Relaxed point defects in InGa3O3N2 (P63/mmc)

Each is one defect in a periodic cell, named by the atoms that it adds and removes. Nearby atoms may have rearranged, and its site needn't be the most stable one. Unless it was free, the lattice is the bulk crystal's, which may come from another functional.

Ga in place of one O atom (Ga43In14N28O41, charge +4, atomic moments summing to 0.7 μB), loosely relaxed in r2SCAN:
126
Lattice="-6.5707 -5.6904 0 -8.2133 2.8452 0 -1.6427 2.8452 -22.2127" pbc="T T T"
In -13.163 0.01 -22.194
In -11.489 2.827 -22.189
In -8.171 2.83 -22.178
In -4.909 2.86 -22.18
O -11.516 -0.928 -21.078
O -13.171 1.909 -21.12
O -9.862 1.9 -21.078
O -6.551 1.86 -21.11
O -3.248 1.912 -21.118
O -8.237 4.75 -21.129
Ga -9.87 0.009 -20.852
Ga -8.206 4.751 -19.152
Ga -13.133 1.895 -19.141
Ga -6.566 1.881 -19.133
Ga -3.281 1.899 -19.146
Ga -11.58 -1.009 -18.969
N -9.825 -0.021 -19.018
Ga -9.838 2.001 -18.974
Ga -8.164 -0.983 -18.762
N -8.206 -2.869 -18.692
N -13.163 0.009 -18.679
N -6.556 -0.008 -18.692
N -4.928 2.803 -18.681
N -11.514 2.857 -18.688
N -8.174 2.869 -18.683
O -11.392 -0.897 -16.814
O -8.294 -0.908 -16.769
O -9.842 1.778 -16.817
Ga -8.207 -2.883 -16.569
O -14.777 -0.956 -16.627
O -4.929 -0.948 -16.65
Ga -13.133 0.005 -16.61
Ga -6.544 0.016 -16.573
O -6.55 1.893 -16.65
O -3.264 1.877 -16.644
Ga -11.495 2.824 -16.615
Ga -8.191 2.832 -16.612
Ga -4.898 2.835 -16.614
Ga -9.863 0.004 -16.271
N -8.197 -2.828 -14.58
N -13.099 -0.027 -14.603
N -6.568 -0.023 -14.587
N -11.462 2.823 -14.603
N -8.225 2.817 -14.603
N -4.916 2.857 -14.604
N -9.842 -0.009 -14.409
Ga -14.76 -0.962 -14.138
Ga -4.899 -0.965 -14.122
Ga -6.561 1.892 -14.128
Ga -3.272 1.891 -14.128
Ga -11.512 -0.979 -14.02
Ga -8.164 -0.967 -14.019
Ga -9.841 1.928 -14.019
O -14.758 -0.964 -12.198
O -4.91 -0.959 -12.187
O -6.557 1.889 -12.19
O -3.283 1.883 -12.194
O -11.492 -0.963 -12.13
O -8.19 -0.949 -12.132
O -9.842 1.899 -12.129
In -8.197 -2.867 -11.126
In -13.129 -0.009 -11.08
In -6.545 0.004 -11.081
In -3.288 -0.008 -11.078
In -8.181 2.839 -11.08
In -4.923 2.822 -11.079
In -9.842 0.002 -11.045
O -6.555 -1.908 -10.052
O -1.627 0.945 -10.051
O -13.13 -1.906 -10.005
O -9.842 -1.918 -10.049
O -11.493 0.944 -10.002
O -8.19 0.945 -10.004
O -4.915 0.94 -10.004
Ga -13.137 -1.899 -8.052
Ga -9.866 -1.901 -8.137
Ga -6.542 -1.893 -8.14
Ga -8.203 0.932 -8.05
Ga -1.627 0.92 -8.14
Ga -11.489 0.942 -8.042
Ga -4.909 0.946 -8.041
N -8.2 -2.85 -7.72
N -11.474 -2.832 -7.608
N -13.153 0.009 -7.611
N -9.844 -0.036 -7.617
N -6.554 -0.028 -7.615
N -3.244 0.011 -7.615
N -8.22 2.848 -7.611
Ga -8.198 -2.85 -5.819
Ga -11.489 -2.862 -5.584
Ga -4.898 -2.863 -5.599
O -13.124 -1.906 -5.574
Ga -9.835 0.002 -5.6
Ga -6.56 0.003 -5.602
Ga -3.287 0 -5.601
O -11.481 0.949 -5.61
O -8.197 0.948 -5.594
O -4.92 0.945 -5.606
Ga -8.187 2.84 -5.597
O -9.778 -1.948 -5.409
O -6.616 -1.946 -5.412
O -1.625 1.019 -5.41
N -11.526 -2.857 -3.508
N -4.864 -2.867 -3.525
N -9.842 0.031 -3.548
N -6.535 0.024 -3.54
N -3.312 -0.017 -3.539
N -8.179 2.804 -3.515
Ga -6.471 -1.863 -3.274
Ga -1.637 0.853 -3.27
N -8.196 -2.847 -3.24
Ga -9.925 -1.855 -3.236
Ga -13.151 -1.904 -3.09
Ga -3.255 -1.891 -3.074
Ga -8.187 0.91 -3.094
Ga -4.916 0.952 -3.048
In -8.173 -2.859 -1.153
O -8.188 -4.932 -1.141
O -3.207 -1.863 -1.094
O -9.991 -1.836 -1.124
O -6.379 -1.818 -1.141
O -8.177 0.826 -1.098
O -4.895 0.971 -1.052
O -13.243 -1.849 -1.018
In -4.821 -2.788 -0.097
In -8.215 2.702 -0.113

Ga in place of one O atom (Ga43In14N28O41, charge -2, atomic moments summing to 0.8 μB), loosely relaxed in r2SCAN:
126
Lattice="-6.5707 -5.6904 0 -8.2133 2.8452 0 -1.6427 2.8452 -22.2127" pbc="T T T"
In -13.177 -0.005 -22.18
In -11.52 2.845 -22.189
In -8.201 2.815 -22.172
In -4.922 2.881 -22.186
O -11.569 -0.931 -21.102
O -3.407 1.804 -21.079
O -13.108 1.881 -21.102
O -9.894 1.999 -21.099
O -6.513 1.951 -21.102
O -8.145 4.636 -21.084
Ga -8.272 -0.961 -20.955
Ga -11.492 -0.929 -19.162
Ga -13.133 1.901 -19.157
Ga -9.848 1.886 -19.162
Ga -6.539 1.885 -19.161
Ga -3.272 1.889 -19.155
Ga -8.218 4.719 -19.157
Ga -8.175 -0.959 -18.747
N -13.155 -0.003 -18.646
N -11.49 2.835 -18.638
N -8.19 2.814 -18.643
N -4.908 2.86 -18.643
N -8.204 -2.96 -18.502
N -9.926 0.04 -18.519
N -6.463 0.046 -18.505
O -8.194 -0.953 -16.639
Ga -13.129 -0.011 -16.618
Ga -11.484 2.836 -16.622
Ga -8.195 2.842 -16.618
Ga -4.922 2.846 -16.617
Ga -8.207 -2.905 -16.536
O -14.742 -0.968 -16.481
O -11.513 -0.967 -16.489
O -4.884 -0.981 -16.478
Ga -9.884 0.021 -16.544
Ga -6.505 0.021 -16.532
O -9.836 1.926 -16.488
O -6.558 1.925 -16.484
O -3.315 1.874 -16.483
N -8.203 -2.84 -14.52
N -13.126 -0.002 -14.499
N -9.833 -0.01 -14.524
N -6.567 -0.007 -14.519
N -3.27 -0.008 -14.508
N -8.203 2.839 -14.502
N -4.914 2.843 -14.504
Ga -14.759 -0.955 -14.134
Ga -11.491 -0.956 -14.124
Ga -4.905 -0.956 -14.126
Ga -8.199 -0.949 -14.086
Ga -9.84 1.902 -14.125
Ga -6.557 1.908 -14.127
Ga -3.284 1.887 -14.129
O -14.786 -0.946 -12.159
O -4.933 -0.94 -12.15
O -6.562 1.886 -12.151
O -3.274 1.896 -12.153
O -11.48 -0.948 -12.149
O -8.207 -0.944 -12.144
O -9.855 1.883 -12.149
In -8.209 -2.85 -11.104
In -13.138 0 -11.125
In -9.854 0 -11.079
In -6.563 0.002 -11.079
In -3.284 -0.003 -11.107
In -8.209 2.842 -11.124
In -4.921 2.842 -11.107
O -13.142 -1.895 -10.045
O -9.847 -1.904 -10.031
O -6.569 -1.906 -10.036
O -11.509 0.946 -10.031
O -1.635 0.943 -10.04
O -8.211 0.957 -10.027
O -4.919 0.952 -10.024
Ga -13.151 -1.892 -8.093
Ga -9.863 -1.897 -8.078
Ga -6.582 -1.899 -8.089
Ga -11.509 0.946 -8.076
Ga -1.645 0.945 -8.094
Ga -8.226 0.953 -8.068
Ga -4.933 0.951 -8.058
N -11.509 -2.829 -7.671
N -8.218 -2.849 -7.658
N -13.157 0.003 -7.662
N -9.864 -0.001 -7.676
N -6.584 -0.006 -7.674
N -3.278 0.002 -7.671
N -8.218 2.858 -7.659
O -9.86 -1.885 -5.656
O -11.501 0.944 -5.678
O -8.233 0.957 -5.686
O -4.935 0.957 -5.739
Ga -11.5 -2.845 -5.619
Ga -8.223 -2.838 -5.613
Ga -4.93 -2.844 -5.617
O -13.148 -1.896 -5.632
O -6.577 -1.886 -5.619
Ga -9.864 0.006 -5.613
Ga -6.579 0.023 -5.624
Ga -3.307 -0.002 -5.624
O -1.656 0.953 -5.609
Ga -8.222 2.849 -5.608
N -11.486 -2.859 -3.616
N -8.223 -2.824 -3.582
N -4.924 -2.841 -3.598
N -9.866 0.01 -3.589
N -3.339 -0.009 -3.626
N -6.576 0.057 -3.631
N -8.228 2.846 -3.582
Ga -8.264 -4.75 -3.164
Ga -6.566 -1.848 -3.181
Ga -13.129 -1.908 -3.141
Ga -9.879 -1.888 -3.111
Ga -3.293 -1.886 -3.104
Ga -8.224 0.949 -3.094
Ga -4.94 0.955 -3.058
O -8.416 -4.816 -1.289
O -12.979 -1.942 -1.256
O -6.524 -1.685 -1.3
O -9.916 -1.856 -1.165
O -3.253 -1.874 -1.164
O -8.228 0.892 -1.157
O -4.939 0.956 -1.13
In -8.247 -2.79 -0.279
In -4.901 -2.802 -0.212
In -8.231 2.765 -0.17

Ga in place of one N atom (Ga43In14N27O42, charge +2), loosely relaxed in r2SCAN:
126
Lattice="-6.5707 -5.6904 0 -8.2133 2.8452 0 -1.6427 2.8452 -22.2127" pbc="T T T"
In -11.464 2.866 -22.182
In -4.908 2.884 -22.184
O -8.153 -1.182 -21.556
O -8.393 4.938 -21.46
O -11.494 -0.915 -21.099
O -13.118 1.935 -21.098
O -9.817 1.892 -21.1
O -6.574 1.915 -21.118
O -3.194 1.976 -21.013
Ga -8.148 -2.756 -20.264
Ga -11.522 -0.947 -19.159
Ga -13.218 1.804 -19.167
Ga -6.586 1.842 -19.18
Ga -9.889 1.907 -19.168
Ga -3.527 1.712 -19.061
Ga -8.328 -0.834 -18.914
Ga -8.246 4.542 -18.917
N -13.202 -0.072 -18.68
N -11.57 2.735 -18.652
N -4.989 2.838 -18.672
N -6.573 -0.007 -18.648
N -9.976 0.083 -18.605
N -8.202 2.67 -18.593
O -3.171 1.947 -16.903
O -8.261 -1.11 -16.835
O -14.946 -0.93 -16.817
O -11.551 -0.979 -16.599
O -4.95 -0.985 -16.575
Ga -13.188 -0.028 -16.625
Ga -9.923 -0.011 -16.594
Ga -6.587 -0.037 -16.61
Ga -11.521 2.824 -16.615
Ga -8.226 2.784 -16.576
Ga -4.927 2.83 -16.619
O -9.887 1.891 -16.499
O -6.555 1.864 -16.511
Ga -8.25 -2.873 -16.239
N -6.635 -0.054 -14.586
N -13.183 -0.046 -14.591
N -9.857 -0.038 -14.582
N -3.325 0.025 -14.586
N -4.888 2.807 -14.59
N -8.217 2.864 -14.561
N -8.232 -2.868 -14.382
Ga -9.88 1.895 -14.158
Ga -6.566 1.872 -14.163
Ga -11.512 -0.978 -14.128
Ga -4.959 -0.975 -14.145
Ga -14.763 -0.978 -14.003
Ga -8.243 -0.93 -13.999
Ga -3.33 1.859 -13.985
O -11.506 -0.958 -12.178
O -4.931 -0.958 -12.186
O -9.878 1.884 -12.197
O -6.551 1.881 -12.199
O -14.784 -0.936 -12.114
O -8.22 -0.95 -12.108
O -3.29 1.889 -12.099
In -13.132 0.012 -11.063
In -9.879 -0.002 -11.069
In -6.55 0.001 -11.072
In -3.296 -0.023 -11.063
In -8.212 2.822 -11.141
In -4.932 2.841 -11.057
In -8.214 -2.835 -11.003
O -8.211 0.955 -10.054
O -13.148 -1.903 -10.05
O -9.868 -1.888 -9.983
O -6.555 -1.886 -9.987
O -11.497 0.944 -9.991
O -4.928 0.943 -9.991
O -1.632 0.923 -10.047
Ga -13.116 -1.873 -8.128
Ga -8.197 0.943 -8.131
Ga -1.645 0.957 -8.126
Ga -9.841 -1.885 -7.995
Ga -6.562 -1.888 -8.005
Ga -11.476 0.958 -7.997
Ga -4.922 0.964 -8.006
N -8.195 2.857 -7.717
N -8.197 -2.873 -7.618
N -11.515 -2.811 -7.608
N -13.127 -0.012 -7.609
N -9.805 0.031 -7.609
N -6.584 0.028 -7.605
N -3.25 0.03 -7.611
Ga -8.19 2.868 -5.799
O -9.824 -1.88 -5.662
O -11.479 0.958 -5.661
Ga -11.469 -2.841 -5.576
Ga -8.184 -2.831 -5.565
Ga -4.919 -2.815 -5.57
O -6.56 -1.865 -5.64
Ga -9.839 0.019 -5.566
Ga -6.555 0.034 -5.561
Ga -3.262 0.005 -5.567
O -4.904 0.955 -5.649
O -13.185 -1.915 -5.424
O -1.551 0.925 -5.427
O -8.201 1.056 -5.418
N -11.42 -2.856 -3.568
N -4.895 -2.772 -3.556
N -3.293 0.005 -3.554
N -8.187 -2.79 -3.538
N -9.874 -0.003 -3.546
N -6.535 0.013 -3.537
Ga -8.248 -4.699 -3.173
Ga -13.032 -1.836 -3.222
Ga -8.211 0.914 -3.171
Ga -6.543 -1.87 -3.058
Ga -4.91 0.957 -3.051
N -8.172 2.881 -3.149
Ga -9.829 -1.881 -3.036
Ga -3.26 -1.866 -3.04
O -12.818 -1.713 -1.276
O -8.387 -4.689 -1.183
O -8.258 0.812 -1.164
O -9.804 -1.872 -1.079
O -6.54 -1.85 -1.099
O -3.213 -1.832 -1.057
O -4.919 0.963 -1.085
In -14.664 -2.755 -0.93
In -4.884 -2.817 -0.058
In -8.18 -2.858 -0.041
In -11.468 -2.804 -0.032
In -6.582 0.052 -0.027

Ga in place of one N atom (Ga43In14N27O42, charge +4), loosely relaxed in r2SCAN:
126
Lattice="-6.5707 -5.6904 0 -8.2133 2.8452 0 -1.6427 2.8452 -22.2127" pbc="T T T"
In -13.139 0.012 -22.208
In -9.869 -0.005 -22.206
In -11.489 2.837 -22.21
O -8.208 -1.068 -21.069
O -11.516 -0.947 -21.095
O -13.132 1.909 -21.097
O -9.847 1.884 -21.098
O -6.57 1.896 -21.111
O -3.19 1.958 -21.082
O -8.322 4.796 -21.074
Ga -8.22 -2.849 -20.342
Ga -11.467 -0.939 -19.166
Ga -13.145 1.863 -19.169
Ga -9.881 1.926 -19.169
Ga -6.565 1.891 -19.177
Ga -8.206 -0.664 -19.025
Ga -3.517 1.771 -19.021
Ga -7.984 4.597 -19.023
N -13.088 0.006 -18.684
N -6.506 0.029 -18.682
N -9.893 0.051 -18.683
N -11.526 2.798 -18.68
N -8.205 2.776 -18.681
N -4.982 2.872 -18.684
O -8.21 -1.098 -16.927
O -14.917 -0.877 -16.923
O -3.156 1.977 -16.92
O -11.508 -0.948 -16.658
O -4.92 -0.941 -16.651
Ga -13.148 0.015 -16.613
Ga -9.865 -0.016 -16.612
Ga -6.562 -0.01 -16.606
O -9.854 1.887 -16.65
O -6.574 1.895 -16.63
Ga -11.482 2.849 -16.611
Ga -8.227 2.843 -16.604
Ga -4.925 2.854 -16.608
Ga -8.213 -2.843 -16.277
N -13.166 -0.022 -14.619
N -9.829 -0.016 -14.618
N -6.613 -0.024 -14.615
N -3.293 0.033 -14.616
N -4.892 2.819 -14.616
N -8.215 2.89 -14.608
N -8.215 -2.844 -14.425
Ga -11.491 -0.958 -14.134
Ga -4.938 -0.95 -14.139
Ga -9.857 1.907 -14.139
Ga -6.57 1.897 -14.149
Ga -14.753 -0.954 -14.009
Ga -8.219 -0.912 -14.005
Ga -3.312 1.879 -14.006
O -11.498 -0.949 -12.202
O -4.929 -0.948 -12.205
O -9.867 1.891 -12.209
O -6.561 1.891 -12.213
O -14.78 -0.935 -12.131
O -8.215 -0.943 -12.127
O -3.288 1.895 -12.127
In -11.5 -2.844 -11.073
In -13.129 0.015 -11.072
In -9.876 0 -11.073
In -6.551 0.004 -11.074
In -3.295 -0.016 -11.075
In -8.212 2.83 -11.123
In -8.214 -2.831 -11.014
O -13.141 -1.899 -10.056
O -1.641 0.929 -10.051
O -8.213 0.952 -10.057
O -9.87 -1.888 -9.991
O -6.555 -1.888 -9.997
O -11.498 0.949 -10.003
O -4.929 0.948 -10.006
Ga -13.125 -1.886 -8.133
Ga -8.209 0.925 -8.134
Ga -1.662 0.949 -8.129
Ga -9.858 -1.897 -8.006
Ga -6.57 -1.902 -8.018
Ga -11.491 0.947 -8.016
Ga -4.934 0.955 -8.027
N -8.211 2.845 -7.725
N -8.211 -2.879 -7.61
N -11.527 -2.827 -7.598
N -13.135 -0.024 -7.601
N -9.823 0.019 -7.599
N -6.59 0.013 -7.6
N -3.268 0.016 -7.6
Ga -8.211 2.845 -5.818
Ga -11.495 -2.852 -5.57
Ga -8.205 -2.842 -5.573
Ga -4.936 -2.838 -5.567
O -9.851 -1.897 -5.613
O -6.572 -1.89 -5.6
Ga -9.862 0.003 -5.569
Ga -6.56 0.006 -5.568
Ga -3.286 -0.01 -5.568
O -11.503 0.945 -5.593
O -4.921 0.946 -5.585
O -13.214 -1.936 -5.392
O -1.57 0.905 -5.395
O -8.209 1.033 -5.392
N -11.464 -2.861 -3.516
N -8.215 -2.805 -3.517
N -4.917 -2.811 -3.506
N -9.89 -0.019 -3.516
N -6.551 -0.026 -3.504
N -3.317 -0.004 -3.506
Ga -8.274 -4.704 -3.217
Ga -13.079 -1.866 -3.22
Ga -8.22 0.876 -3.219
N -8.213 2.847 -3.155
Ga -6.566 -1.909 -3.052
Ga -3.283 -1.885 -3.052
Ga -4.942 0.946 -3.057
Ga -9.858 -1.897 -3.041
O -8.358 -4.659 -1.107
O -9.856 -1.898 -1.06
O -12.999 -1.813 -1.108
O -8.214 0.779 -1.112
O -6.561 -1.953 -1.041
O -3.245 -1.862 -1.042
O -4.981 0.967 -1.042
In -8.214 2.843 -1.007
In -4.901 -2.843 -0.004
In -6.582 -0.025 -0.007
In -3.301 0.023 -0.005

Ga in place of one N atom (Ga43In14N27O42, charge -2), loosely relaxed in r2SCAN:
126
Lattice="-6.5707 -5.6904 0 -8.2133 2.8452 0 -1.6427 2.8452 -22.2127" pbc="T T T"
In -8.217 -2.843 -21.776
O -11.449 -0.937 -21.167
O -8.2 -0.635 -21.213
O -3.564 1.756 -21.221
O -13.162 1.854 -21.166
O -9.891 1.939 -21.165
O -6.572 1.9 -21.187
O -7.95 4.585 -21.217
Ga -11.366 -0.945 -19.192
Ga -8.191 -0.643 -19.235
Ga -13.2 1.797 -19.191
Ga -3.561 1.759 -19.233
Ga -6.574 1.903 -19.226
Ga -9.915 2.006 -19.188
Ga -7.942 4.604 -19.23
Ga -8.218 -2.852 -18.978
N -12.989 -0.057 -18.674
N -9.86 0.146 -18.677
N -6.486 0.082 -18.674
N -11.625 2.758 -18.677
N -8.192 2.75 -18.677
N -5.043 2.88 -18.672
Ga -11.548 2.832 -16.652
Ga -8.216 -2.851 -16.568
O -11.444 -0.953 -16.554
O -4.963 -0.992 -16.553
Ga -13.105 -0.033 -16.646
Ga -9.84 0.046 -16.649
Ga -6.564 0.008 -16.642
O -9.882 1.946 -16.565
Ga -8.214 2.833 -16.645
Ga -4.944 2.851 -16.642
O -14.719 -0.986 -16.479
O -8.21 -0.885 -16.5
O -6.573 1.897 -16.499
O -3.357 1.86 -16.467
N -8.212 -2.847 -14.538
N -13.12 -0.008 -14.53
N -9.855 0.015 -14.537
N -6.555 -0.005 -14.524
N -3.298 -0.019 -14.532
N -8.226 2.828 -14.525
N -4.939 2.858 -14.518
Ga -14.765 -0.961 -14.17
Ga -8.209 -0.931 -14.16
Ga -6.573 1.896 -14.157
Ga -3.302 1.887 -14.172
Ga -4.927 -0.962 -14.141
Ga -11.482 -0.943 -14.141
Ga -9.865 1.904 -14.136
O -14.779 -0.953 -12.161
O -8.216 -0.951 -12.161
O -3.284 1.89 -12.164
O -4.928 -0.955 -12.144
O -11.489 -0.945 -12.144
O -9.857 1.896 -12.14
O -6.575 1.894 -12.148
In -8.212 -2.851 -11.124
In -13.141 -0.006 -11.107
In -9.852 -0.002 -11.098
In -6.573 -0.003 -11.112
In -3.285 -0.001 -11.105
In -8.212 2.844 -11.097
In -4.927 2.841 -11.12
O -13.134 -1.898 -10.011
O -9.852 -1.906 -10.019
O -6.575 -1.901 -10.017
O -11.5 0.946 -10.01
O -8.212 0.939 -10.009
O -4.928 0.947 -10.016
O -1.645 0.953 -10.012
Ga -13.143 -1.9 -8.055
Ga -9.857 -1.901 -8.075
Ga -6.575 -1.895 -8.073
Ga -11.506 0.945 -8.068
Ga -8.218 0.946 -8.053
Ga -4.928 0.947 -8.071
Ga -1.642 0.948 -8.056
N -11.491 -2.848 -7.617
N -8.214 -2.835 -7.615
N -13.147 0.007 -7.616
N -9.866 -0.006 -7.619
N -6.565 0 -7.618
N -3.289 -0.003 -7.618
N -8.213 2.846 -7.631
Ga -8.214 -2.854 -5.566
Ga -4.935 -2.853 -5.569
Ga -11.506 -2.839 -5.567
O -13.145 -1.9 -5.624
O -9.856 -1.896 -5.553
O -6.576 -1.891 -5.555
Ga -9.849 0.004 -5.567
Ga -6.579 0.011 -5.57
Ga -3.275 0.002 -5.571
O -11.501 0.944 -5.561
O -1.636 0.948 -5.624
O -8.217 0.955 -5.631
O -4.924 0.951 -5.561
Ga -8.213 2.846 -5.559
N -8.219 -2.866 -3.528
N -4.941 -2.865 -3.54
N -11.518 -2.83 -3.529
N -9.837 0.012 -3.53
N -6.588 0.022 -3.54
N -3.265 0.005 -3.54
N -8.215 2.846 -3.539
Ga -9.86 -1.896 -3.112
Ga -6.581 -1.889 -3.115
Ga -3.295 -1.907 -3.115
Ga -4.923 0.948 -3.115
Ga -8.197 -4.756 -3.002
Ga -13.167 -1.909 -3.001
Ga -8.216 0.971 -2.998
O -9.857 -1.893 -1.159
O -3.321 -1.926 -1.196
O -6.583 -1.849 -1.194
O -4.887 0.938 -1.195
O -8.157 -4.76 -1.067
O -13.19 -1.933 -1.067
O -8.226 1.01 -1.065
In -11.473 -2.85 -0.079
In -8.218 -2.814 -0.077
In -4.908 -2.832 -0.097
In -9.88 -0.015 -0.076
In -6.575 -0.02 -0.091
In -3.307 0.019 -0.097

Ga in place of one N atom (Ga43In14N27O42, charge +3, atomic moments summing to 0.8 μB), loosely relaxed in r2SCAN:
126
Lattice="-6.5707 -5.6904 0 -8.2133 2.8452 0 -1.6427 2.8452 -22.2127" pbc="T T T"
O -11.501 -0.945 -21.087
O -13.137 1.896 -21.089
O -9.858 1.896 -21.089
O -6.57 1.895 -21.108
O -8.206 -0.892 -21.002
O -3.342 1.872 -21.008
O -8.171 4.711 -21
Ga -8.22 -2.844 -20.574
Ga -11.473 -0.937 -19.161
Ga -13.139 1.868 -19.165
Ga -9.878 1.919 -19.165
Ga -6.565 1.89 -19.178
Ga -8.205 -0.702 -19.029
Ga -3.489 1.789 -19.03
Ga -8.009 4.613 -19.028
N -9.893 0.045 -18.65
N -6.505 0.027 -18.652
N -8.206 2.775 -18.651
N -4.983 2.873 -18.654
N -13.091 0.011 -18.649
N -11.519 2.801 -18.647
O -8.21 -1.1 -16.902
O -14.92 -0.876 -16.899
O -3.156 1.979 -16.896
O -11.511 -0.949 -16.602
O -4.918 -0.939 -16.592
Ga -13.15 0.015 -16.608
Ga -9.865 -0.019 -16.608
Ga -6.563 -0.011 -16.604
O -9.852 1.885 -16.589
O -6.575 1.894 -16.578
Ga -11.48 2.85 -16.608
Ga -8.226 2.844 -16.603
Ga -4.925 2.852 -16.607
Ga -8.215 -2.843 -16.267
N -13.168 -0.024 -14.602
N -9.827 -0.02 -14.601
N -6.617 -0.026 -14.6
N -3.291 0.036 -14.6
N -4.888 2.814 -14.602
N -8.213 2.895 -14.593
N -8.215 -2.845 -14.411
Ga -6.57 1.896 -14.158
Ga -11.491 -0.962 -14.142
Ga -4.938 -0.948 -14.149
Ga -9.855 1.907 -14.15
Ga -14.754 -0.953 -14.005
Ga -8.22 -0.914 -14
Ga -3.311 1.878 -14.001
O -11.5 -0.949 -12.198
O -4.928 -0.948 -12.201
O -9.868 1.89 -12.206
O -6.559 1.89 -12.209
O -14.782 -0.932 -12.123
O -8.215 -0.945 -12.117
O -3.285 1.897 -12.117
In -11.502 -2.843 -11.074
In -13.129 0.016 -11.074
In -9.878 0 -11.075
In -6.548 0.005 -11.075
In -3.295 -0.017 -11.077
In -8.212 2.829 -11.132
In -8.214 -2.83 -11.006
O -13.144 -1.899 -10.059
O -1.639 0.926 -10.053
O -8.213 0.953 -10.06
O -9.873 -1.886 -9.991
O -6.553 -1.885 -9.995
O -11.498 0.949 -10.002
O -4.928 0.949 -10.004
Ga -13.126 -1.885 -8.137
Ga -8.209 0.926 -8.138
Ga -1.662 0.948 -8.132
Ga -9.858 -1.896 -8.002
Ga -6.571 -1.902 -8.011
Ga -11.491 0.947 -8.012
Ga -4.934 0.957 -8.022
N -8.211 2.844 -7.731
N -8.213 -2.882 -7.622
N -11.529 -2.823 -7.607
N -13.136 -0.027 -7.61
N -9.821 0.021 -7.608
N -6.593 0.016 -7.609
N -3.266 0.018 -7.61
Ga -8.211 2.845 -5.823
Ga -11.495 -2.851 -5.573
Ga -8.204 -2.843 -5.575
Ga -4.938 -2.841 -5.57
O -9.849 -1.897 -5.647
O -6.573 -1.889 -5.639
Ga -9.862 0.003 -5.572
Ga -6.56 0.009 -5.571
Ga -3.284 -0.01 -5.572
O -11.503 0.944 -5.631
O -4.919 0.947 -5.625
O -13.215 -1.94 -5.407
O -1.567 0.906 -5.413
O -8.212 1.035 -5.406
N -11.458 -2.866 -3.539
N -8.214 -2.8 -3.539
N -4.92 -2.809 -3.535
N -9.896 -0.022 -3.539
N -6.546 -0.025 -3.533
N -3.317 -0.008 -3.536
Ga -8.28 -4.699 -3.204
Ga -13.072 -1.863 -3.208
Ga -8.221 0.869 -3.208
N -8.213 2.847 -3.155
Ga -6.565 -1.905 -3.051
Ga -3.287 -1.886 -3.053
Ga -4.938 0.942 -3.055
Ga -9.858 -1.897 -3.036
O -8.417 -4.624 -1.154
O -12.938 -1.783 -1.155
O -8.217 0.711 -1.159
O -9.857 -1.898 -1.069
O -6.555 -1.945 -1.067
O -3.255 -1.862 -1.069
O -4.977 0.957 -1.068
In -8.213 2.843 -1.016
In -11.492 -2.843 0.002
In -8.22 -2.84 0.002
In -4.903 -2.842 -0.005
In -9.858 -0.009 -0.002
In -6.581 -0.024 -0.005
In -3.303 0.02 -0.004
